Relaxed structures from a DFT study of cyclo[CCH(O)CHCHCHCH] adsorbed on Mo(111)

They can include metastable forms and reference structures, such as a clean host or a free molecule. Learned potentials proposed many of the starting structures, and made any amorphous part.

A slab (C6H5Mo84O), relaxed in rev-vdW-DF2 with the first 42 atoms held:
96
Lattice="11.7814 0 0 -5.8907 10.203 0 0 0 25" pbc="T T F"
Mo 9.257 0.486 6
Mo 1.683 1.943 6
Mo 5.891 3.401 6
Mo -1.683 4.859 6
Mo 2.525 6.316 6
Mo 6.732 7.774 6
Mo -0.841 9.231 6
Mo 6.732 0.972 6.909
Mo -0.841 2.429 6.909
Mo 3.366 3.887 6.909
Mo 7.574 5.344 6.909
Mo 0 6.802 6.909
Mo 4.208 8.26 6.909
Mo -3.366 9.717 6.909
Mo 0 0 7.818
Mo 4.208 1.458 7.818
Mo 8.415 2.915 7.818
Mo 0.842 4.373 7.818
Mo 5.049 5.83 7.818
Mo -2.525 7.288 7.818
Mo 1.683 8.745 7.818
Mo 9.257 0.486 8.727
Mo 1.683 1.943 8.727
Mo 5.891 3.401 8.727
Mo -1.683 4.859 8.727
Mo 2.525 6.316 8.727
Mo 6.732 7.774 8.727
Mo -0.841 9.231 8.727
Mo 6.732 0.972 9.636
Mo -0.841 2.429 9.636
Mo 3.366 3.887 9.636
Mo 7.574 5.344 9.636
Mo 0 6.802 9.636
Mo 4.208 8.26 9.636
Mo -3.366 9.717 9.636
Mo 0 0 10.545
Mo 4.208 1.458 10.545
Mo 8.415 2.915 10.545
Mo 0.842 4.373 10.545
Mo 5.049 5.83 10.545
Mo -2.525 7.288 10.545
Mo 1.683 8.745 10.545
Mo 9.249 0.487 11.469
Mo 1.682 1.948 11.46
Mo 5.89 3.407 11.468
Mo -1.681 4.852 11.473
Mo 2.524 6.321 11.47
Mo 6.731 7.766 11.463
Mo -0.841 9.233 11.461
Mo 6.721 0.979 12.374
Mo -0.846 2.425 12.386
Mo 3.373 3.888 12.382
Mo 7.574 5.335 12.396
Mo 0.006 6.797 12.398
Mo 4.217 8.249 12.393
Mo -3.371 9.713 12.374
Mo 4.212 1.458 13.288
Mo 8.412 2.905 13.302
Mo 0.82 4.354 13.303
Mo 5.033 5.863 13.314
Mo -2.52 7.28 13.293
Mo 1.678 8.752 13.296
Mo 5.879 10.183 13.26
Mo 9.251 0.467 14.179
Mo 1.686 1.933 14.22
Mo 6.732 7.773 14.238
Mo -0.85 9.239 14.231
Mo 5.912 3.397 14.282
Mo -1.725 4.819 14.278
Mo 2.512 6.314 14.261
Mo 3.36 3.883 15.004
Mo 7.544 5.388 15.026
Mo 0 6.801 15.02
Mo -3.378 9.71 15.006
Mo 6.694 0.971 15.084
Mo -0.836 2.39 15.09
Mo 4.164 8.283 15.173
Mo 4.134 1.481 15.749
Mo 0.873 4.393 15.743
Mo -2.512 7.286 15.74
Mo 0.109 0.015 15.826
Mo 8.433 2.935 15.814
Mo 5.044 5.782 15.764
Mo 1.667 8.743 15.79
C 9.495 1.446 16.922
O 7.301 0.249 16.992
C 3.357 9.107 17.331
C 8.651 0.311 17.504
C 10.848 1.388 17.466
C 4.809 9.097 17.61
H -0.438 2.298 17.827
C 11.365 0.121 17.953
H 5.24 8.183 18.026
H 2.832 8.367 17.977
H 0.488 0.095 18.567
H 8.568 0.546 18.589

A slab (C6H5Mo84O), relaxed in rev-vdW-DF2 with the first 42 atoms held:
96
Lattice="11.7814 0 0 -5.8907 10.203 0 0 0 25" pbc="T T F"
Mo 9.257 0.486 6
Mo 1.683 1.943 6
Mo 5.891 3.401 6
Mo -1.683 4.859 6
Mo 2.525 6.316 6
Mo 6.732 7.774 6
Mo -0.841 9.231 6
Mo 6.732 0.972 6.909
Mo -0.841 2.429 6.909
Mo 3.366 3.887 6.909
Mo 7.574 5.344 6.909
Mo 0 6.802 6.909
Mo 4.208 8.26 6.909
Mo -3.366 9.717 6.909
Mo 0 0 7.818
Mo 4.208 1.458 7.818
Mo 8.415 2.915 7.818
Mo 0.842 4.373 7.818
Mo 5.049 5.83 7.818
Mo -2.525 7.288 7.818
Mo 1.683 8.745 7.818
Mo 9.257 0.486 8.727
Mo 1.683 1.943 8.727
Mo 5.891 3.401 8.727
Mo -1.683 4.859 8.727
Mo 2.525 6.316 8.727
Mo 6.732 7.774 8.727
Mo -0.841 9.231 8.727
Mo 6.732 0.972 9.636
Mo -0.841 2.429 9.636
Mo 3.366 3.887 9.636
Mo 7.574 5.344 9.636
Mo 0 6.802 9.636
Mo 4.208 8.26 9.636
Mo -3.366 9.717 9.636
Mo 0 0 10.545
Mo 4.208 1.458 10.545
Mo 8.415 2.915 10.545
Mo 0.842 4.373 10.545
Mo 5.049 5.83 10.545
Mo -2.525 7.288 10.545
Mo 1.683 8.745 10.545
Mo 9.254 0.489 11.471
Mo 1.686 1.938 11.46
Mo 5.89 3.402 11.472
Mo -1.689 4.864 11.46
Mo 2.524 6.323 11.464
Mo 6.731 7.774 11.46
Mo -0.836 9.23 11.471
Mo 6.742 0.979 12.414
Mo -0.832 2.415 12.368
Mo 3.36 3.886 12.387
Mo 7.556 5.344 12.374
Mo 0.008 6.809 12.388
Mo 4.204 8.255 12.383
Mo -3.365 9.712 12.392
Mo 11.772 0.008 13.292
Mo 4.216 1.456 13.306
Mo 8.423 2.925 13.321
Mo 0.833 4.368 13.26
Mo 5.05 5.825 13.295
Mo -2.525 7.289 13.29
Mo 1.651 8.731 13.318
Mo -1.666 4.869 14.119
Mo 1.674 1.956 14.235
Mo 2.504 6.3 14.242
Mo 9.246 0.472 14.256
Mo 5.888 3.413 14.269
Mo 6.73 7.77 14.253
Mo -0.872 9.218 14.274
Mo 3.333 3.89 15.029
Mo 4.186 8.251 15.006
Mo -3.394 9.74 15.022
Mo 6.756 1 15.053
Mo -0.847 2.409 15.083
Mo 7.567 5.354 15.07
Mo -0.042 6.77 15.151
Mo 4.21 1.458 15.743
Mo 4.992 5.852 15.748
Mo 5.885 10.147 15.748
Mo 8.519 2.97 15.825
Mo -2.535 7.316 15.766
Mo 1.706 8.794 15.762
Mo 0.884 4.39 15.89
C -1.229 3.637 16.929
O 8.376 4.774 16.956
C -1.297 6.155 17.28
C -2.047 4.827 17.47
C 0.157 5.928 17.577
C -0.042 3.459 17.739
H 0.721 6.806 17.912
H 0.355 2.487 18.045
H -1.689 6.948 17.977
C 0.63 4.67 18.11
H -2.168 4.654 18.558
H 1.547 4.651 18.704

A slab (C6H5Mo84O), relaxed in rev-vdW-DF2 with the first 42 atoms held:
96
Lattice="11.7814 0 0 -5.8907 10.203 0 0 0 25" pbc="T T F"
Mo 9.257 0.486 6
Mo 1.683 1.943 6
Mo 5.891 3.401 6
Mo -1.683 4.859 6
Mo 2.525 6.316 6
Mo 6.732 7.774 6
Mo -0.841 9.231 6
Mo 6.732 0.972 6.909
Mo -0.841 2.429 6.909
Mo 3.366 3.887 6.909
Mo 7.574 5.344 6.909
Mo 0 6.802 6.909
Mo 4.208 8.26 6.909
Mo -3.366 9.717 6.909
Mo 0 0 7.818
Mo 4.208 1.458 7.818
Mo 8.415 2.915 7.818
Mo 0.842 4.373 7.818
Mo 5.049 5.83 7.818
Mo -2.525 7.288 7.818
Mo 1.683 8.745 7.818
Mo 9.257 0.486 8.727
Mo 1.683 1.943 8.727
Mo 5.891 3.401 8.727
Mo -1.683 4.859 8.727
Mo 2.525 6.316 8.727
Mo 6.732 7.774 8.727
Mo -0.841 9.231 8.727
Mo 6.732 0.972 9.636
Mo -0.841 2.429 9.636
Mo 3.366 3.887 9.636
Mo 7.574 5.344 9.636
Mo 0 6.802 9.636
Mo 4.208 8.26 9.636
Mo -3.366 9.717 9.636
Mo 0 0 10.545
Mo 4.208 1.458 10.545
Mo 8.415 2.915 10.545
Mo 0.842 4.373 10.545
Mo 5.049 5.83 10.545
Mo -2.525 7.288 10.545
Mo 1.683 8.745 10.545
Mo 9.257 0.48 11.473
Mo 1.69 1.946 11.47
Mo 5.889 3.401 11.467
Mo -1.682 4.854 11.461
Mo 2.52 6.319 11.472
Mo 6.723 7.774 11.457
Mo -0.837 9.234 11.469
Mo 6.733 0.96 12.393
Mo -0.841 2.421 12.393
Mo 3.362 3.892 12.404
Mo 7.574 5.327 12.356
Mo -0.01 6.804 12.408
Mo 4.185 8.246 12.396
Mo -3.359 9.729 12.378
Mo 0 0 13.284
Mo 4.198 1.454 13.3
Mo 8.406 2.925 13.29
Mo 0.833 4.386 13.305
Mo 5.043 5.831 13.302
Mo -2.537 7.278 13.259
Mo 1.692 8.731 13.318
Mo 6.737 7.769 14.107
Mo -1.698 4.878 14.224
Mo 9.278 0.48 14.285
Mo 1.665 1.953 14.275
Mo 5.863 3.411 14.253
Mo 2.529 6.315 14.301
Mo -0.878 9.205 14.268
Mo 6.725 0.963 15.011
Mo -0.852 2.465 15.025
Mo 3.354 3.89 15.04
Mo 7.569 5.342 15.046
Mo -0.053 6.804 15.06
Mo 4.23 8.238 15.114
Mo -3.353 9.705 15.067
Mo -0.017 0.04 15.744
Mo 4.239 1.487 15.748
Mo 8.41 2.852 15.739
Mo 0.832 4.382 15.752
Mo 5.1 5.798 15.821
Mo 1.638 8.743 15.758
Mo -2.678 7.282 15.914
O 5.499 8.576 16.929
C 6.834 6.456 17.01
C -3.866 8.651 17.436
H 8.102 4.761 17.635
C 8.019 5.858 17.561
C 6.6 7.883 17.55
H -3.92 9.748 17.592
C -2.737 8.031 18.092
C -2.694 6.622 18.165
H -1.908 8.637 18.462
H -1.861 6.104 18.641
H 6.306 7.775 18.617

A slab (C6H5Mo84O), relaxed in rev-vdW-DF2 with the first 42 atoms held:
96
Lattice="11.7814 0 0 -5.8907 10.203 0 0 0 25" pbc="T T F"
Mo 9.257 0.486 6
Mo 1.683 1.943 6
Mo 5.891 3.401 6
Mo -1.683 4.859 6
Mo 2.525 6.316 6
Mo 6.732 7.774 6
Mo -0.841 9.231 6
Mo 6.732 0.972 6.909
Mo -0.841 2.429 6.909
Mo 3.366 3.887 6.909
Mo 7.574 5.344 6.909
Mo 0 6.802 6.909
Mo 4.208 8.26 6.909
Mo -3.366 9.717 6.909
Mo 0 0 7.818
Mo 4.208 1.458 7.818
Mo 8.415 2.915 7.818
Mo 0.842 4.373 7.818
Mo 5.049 5.83 7.818
Mo -2.525 7.288 7.818
Mo 1.683 8.745 7.818
Mo 9.257 0.486 8.727
Mo 1.683 1.943 8.727
Mo 5.891 3.401 8.727
Mo -1.683 4.859 8.727
Mo 2.525 6.316 8.727
Mo 6.732 7.774 8.727
Mo -0.841 9.231 8.727
Mo 6.732 0.972 9.636
Mo -0.841 2.429 9.636
Mo 3.366 3.887 9.636
Mo 7.574 5.344 9.636
Mo 0 6.802 9.636
Mo 4.208 8.26 9.636
Mo -3.366 9.717 9.636
Mo 0 0 10.545
Mo 4.208 1.458 10.545
Mo 8.415 2.915 10.545
Mo 0.842 4.373 10.545
Mo 5.049 5.83 10.545
Mo -2.525 7.288 10.545
Mo 1.683 8.745 10.545
Mo 9.252 0.491 11.46
Mo 1.682 1.95 11.464
Mo 5.89 3.401 11.46
Mo -1.678 4.857 11.471
Mo 2.521 6.319 11.471
Mo 6.735 7.768 11.46
Mo -0.842 9.232 11.472
Mo 6.715 0.971 12.374
Mo -0.833 2.436 12.388
Mo 3.362 3.881 12.383
Mo 7.575 5.338 12.393
Mo 0.01 6.808 12.414
Mo 4.217 8.245 12.368
Mo -3.372 9.715 12.387
Mo 4.209 1.452 13.295
Mo 8.415 2.914 13.291
Mo 0.81 4.358 13.318
Mo 5.041 5.837 13.292
Mo -2.516 7.284 13.306
Mo 1.691 8.754 13.321
Mo 5.883 10.197 13.26
Mo 9.275 0.495 14.118
Mo 1.663 1.926 14.242
Mo 6.724 7.784 14.234
Mo 5.889 3.396 14.253
Mo -1.713 4.844 14.275
Mo 2.514 6.302 14.256
Mo -0.844 9.243 14.269
Mo 3.345 3.878 15.006
Mo 7.548 5.365 15.024
Mo -3.399 9.719 15.029
Mo 6.726 0.98 15.069
Mo 0.024 6.829 15.053
Mo 4.203 8.238 15.081
Mo -0.882 2.394 15.152
Mo 4.15 1.478 15.748
Mo 5.044 5.773 15.748
Mo -2.522 7.287 15.743
Mo 8.409 2.94 15.768
Mo 0.864 4.421 15.762
Mo 1.788 8.8 15.825
Mo 0.043 0.01 15.889
C 3.814 9.459 16.928
O 7.535 0.403 16.956
C 9.649 1.775 17.283
C 8.893 0.449 17.471
C -0.68 1.539 17.582
C 5.003 9.273 17.734
H -0.11 2.413 17.918
H 9.259 2.567 17.981
H 5.396 8.299 18.036
C 11.569 0.277 18.111
H 8.771 0.276 18.559
H 0.704 0.252 18.704

A slab (C6H5Mo84O), relaxed in rev-vdW-DF2 with the first 42 atoms held:
96
Lattice="11.7814 0 0 -5.8907 10.203 0 0 0 25" pbc="T T F"
Mo 9.257 0.486 6
Mo 1.683 1.943 6
Mo 5.891 3.401 6
Mo -1.683 4.859 6
Mo 2.525 6.316 6
Mo 6.732 7.774 6
Mo -0.841 9.231 6
Mo 6.732 0.972 6.909
Mo -0.841 2.429 6.909
Mo 3.366 3.887 6.909
Mo 7.574 5.344 6.909
Mo 0 6.802 6.909
Mo 4.208 8.26 6.909
Mo -3.366 9.717 6.909
Mo 0 0 7.818
Mo 4.208 1.458 7.818
Mo 8.415 2.915 7.818
Mo 0.842 4.373 7.818
Mo 5.049 5.83 7.818
Mo -2.525 7.288 7.818
Mo 1.683 8.745 7.818
Mo 9.257 0.486 8.727
Mo 1.683 1.943 8.727
Mo 5.891 3.401 8.727
Mo -1.683 4.859 8.727
Mo 2.525 6.316 8.727
Mo 6.732 7.774 8.727
Mo -0.841 9.231 8.727
Mo 6.732 0.972 9.636
Mo -0.841 2.429 9.636
Mo 3.366 3.887 9.636
Mo 7.574 5.344 9.636
Mo 0 6.802 9.636
Mo 4.208 8.26 9.636
Mo -3.366 9.717 9.636
Mo 0 0 10.545
Mo 4.208 1.458 10.545
Mo 8.415 2.915 10.545
Mo 0.842 4.373 10.545
Mo 5.049 5.83 10.545
Mo -2.525 7.288 10.545
Mo 1.683 8.745 10.545
Mo 9.248 0.488 11.457
Mo 1.69 1.946 11.463
Mo 5.89 3.4 11.47
Mo -1.686 4.86 11.469
Mo 2.528 6.316 11.468
Mo 6.733 7.769 11.468
Mo -0.845 9.233 11.473
Mo 6.715 0.979 12.395
Mo -0.835 2.438 12.353
Mo 3.371 3.881 12.386
Mo 7.565 5.342 12.404
Mo -0.008 6.804 12.398
Mo 4.211 8.242 12.378
Mo -3.375 9.717 12.409
Mo 11.775 0.005 13.261
Mo 4.226 1.442 13.314
Mo 8.415 2.912 13.302
Mo 0.823 4.363 13.289
Mo 5.042 5.841 13.302
Mo -2.541 7.296 13.309
Mo 1.675 8.742 13.285
Mo 9.261 0.476 14.106
Mo 1.675 1.925 14.224
Mo 5.905 3.396 14.293
Mo -1.723 4.853 14.255
Mo 2.503 6.308 14.267
Mo 6.701 7.81 14.274
Mo -0.823 9.234 14.288
Mo -0.844 2.423 15.041
Mo 3.353 3.87 15.007
Mo 7.552 5.359 15.037
Mo -0.029 6.769 15.025
Mo 6.766 0.981 15.118
Mo 4.217 8.261 15.071
Mo -3.399 9.732 15.057
Mo 0.872 4.405 15.743
Mo 5.038 5.781 15.749
Mo -2.546 7.303 15.748
Mo 1.661 8.704 15.748
Mo 4.17 1.475 15.762
Mo 8.468 2.922 15.817
Mo 11.639 0.066 15.911
O 7.818 0.188 16.934
C 9.834 1.674 17.006
C 4.15 9.442 17.449
C -0.624 1.805 17.549
C 9.096 0.434 17.554
H -0.151 2.799 17.626
H 3.703 8.442 17.616
C 5.432 9.615 18.095
C 0.098 0.707 18.153
H 5.985 8.751 18.468
H 8.86 0.648 18.62
H 1.065 0.889 18.622
